Relaxed structures from a DFT study of a neutral Zn atom on Ga's site in clean GaN(000-1)-2×2 with Ga adatoms

They can include metastable forms and reference structures, such as a clean host or a free molecule. Learned potentials proposed many of the starting structures, and made any amorphous part.

A slab (Ga62H18N63Zn, net moment 0.9 μB), relaxed in r2SCAN+rVV10 with the first 45 atoms held:
144
Lattice="11.0051 0 0 -5.5026 9.5307 0 0 0 27.5" pbc="T T F"
H 3.243 0.852 6
H 8.646 2.382 6
H -0.883 3.12 6
H -2.26 4.028 6
H 3.143 5.559 6
H 4.619 6.297 6
H 3.243 7.205 6
H -2.359 8.736 6
H -0.883 9.474 6
N 3.668 0 6.337
N -1.834 3.177 6.337
N 3.668 6.354 6.337
H 9.171 0 6.707
H 0.917 1.588 6.707
H 6.42 1.588 6.707
H 3.668 3.177 6.707
H 0.917 4.765 6.707
H 6.42 4.765 6.707
H -1.834 6.354 6.707
H -4.585 7.942 6.707
H 0.917 7.942 6.707
Ga 3.668 0 8.277
Ga 9.171 0 8.277
Ga 0.917 1.588 8.277
Ga 6.42 1.588 8.277
Ga -1.834 3.177 8.277
Ga 3.668 3.177 8.277
Ga 0.917 4.765 8.277
Ga 6.42 4.765 8.277
Ga -1.834 6.354 8.277
Ga 3.668 6.354 8.277
Ga -4.585 7.942 8.277
Ga 0.917 7.942 8.277
N 1.834 0 8.915
N 7.337 0 8.915
N -0.917 1.588 8.915
N 4.586 1.588 8.915
N 1.834 3.177 8.915
N 7.337 3.177 8.915
N -0.917 4.765 8.915
N 4.585 4.765 8.915
N -3.668 6.354 8.915
N 1.834 6.354 8.915
N -0.917 7.942 8.915
N 4.585 7.942 8.915
Ga 7.335 0.004 10.849
Ga -3.67 6.356 10.849
Ga 1.838 0.003 10.863
Ga -0.919 1.593 10.862
Ga 4.578 1.598 10.87
Ga 1.846 3.179 10.852
Ga 7.337 3.178 10.863
Ga -0.917 4.763 10.87
Ga 4.578 4.758 10.864
Ga 1.839 6.35 10.864
Ga -0.921 7.948 10.861
Ga 4.583 7.938 10.869
N 9.169 0.003 11.508
N 0.914 1.588 11.502
N 6.424 1.59 11.51
N 3.669 3.179 11.458
N 9.168 3.175 11.517
N 0.918 4.766 11.514
N 6.419 4.767 11.501
N -1.836 6.358 11.508
N 3.666 6.351 11.519
N -4.584 7.945 11.511
N 0.916 7.941 11.5
N -1.837 9.528 11.515
Ga 0.917 1.598 13.442
Zn 3.652 3.196 13.448
Ga 6.407 4.768 13.441
Ga 0.913 7.942 13.438
Ga 3.663 0.004 13.461
Ga 9.163 0.006 13.452
Ga 6.415 1.591 13.456
Ga 9.164 3.172 13.464
Ga 0.923 4.758 13.463
Ga 3.665 6.341 13.467
Ga -1.842 6.362 13.453
Ga -4.583 7.944 13.458
N 1.822 0.013 14.113
N 4.609 1.546 14.084
N -0.915 1.585 14.111
N 1.763 3.165 14.145
N 7.327 3.191 14.113
N -0.928 4.773 14.066
N 4.629 4.819 14.145
N 1.823 6.367 14.116
N 7.333 6.35 14.11
N -0.909 7.94 14.11
N 4.582 7.951 14.066
N 1.829 9.518 14.108
Ga 4.575 1.601 15.982
Ga -0.92 4.774 15.991
Ga 4.577 7.947 15.991
Ga 1.812 0.031 16.068
Ga -0.895 1.594 16.065
Ga 1.806 3.161 16.066
Ga 7.317 3.209 16.067
Ga 4.608 4.778 16.066
Ga 7.316 6.336 16.065
Ga 1.813 6.384 16.07
Ga -0.898 7.952 16.064
Ga 1.813 9.517 16.063
N 3.661 0.011 16.631
N 9.164 0.005 16.629
N 6.411 1.598 16.63
N -1.838 3.186 16.629
N 3.661 3.186 16.636
N 0.907 4.778 16.643
N -1.84 6.361 16.629
N 3.659 6.367 16.641
N 6.41 7.948 16.629
N 0.908 1.592 16.877
N 6.417 4.773 16.876
N 0.909 7.953 16.865
Ga 3.717 0.11 18.55
Ga 6.298 1.597 18.548
Ga -1.782 6.258 18.549
Ga 3.721 9.435 18.549
Ga 3.715 3.089 18.553
Ga -1.782 3.29 18.55
Ga 0.786 4.776 18.56
Ga 3.72 6.468 18.559
Ga 6.29 7.95 18.551
Ga 0.908 1.595 18.958
Ga 6.413 4.774 18.957
Ga 0.909 7.951 18.956
N 4.578 1.599 19.222
N -0.93 4.775 19.245
N 4.578 7.953 19.244
N 7.388 0.113 19.319
N 9.959 1.597 19.32
N 7.389 3.08 19.322
N 1.885 3.29 19.327
N 4.457 4.775 19.327
N 1.885 6.26 19.328
N -3.617 6.466 19.32
N -1.045 7.951 19.319
N -3.616 9.434 19.323
Ga 8.249 1.596 20.261
Ga 2.742 4.776 20.268
Ga -2.76 7.948 20.261
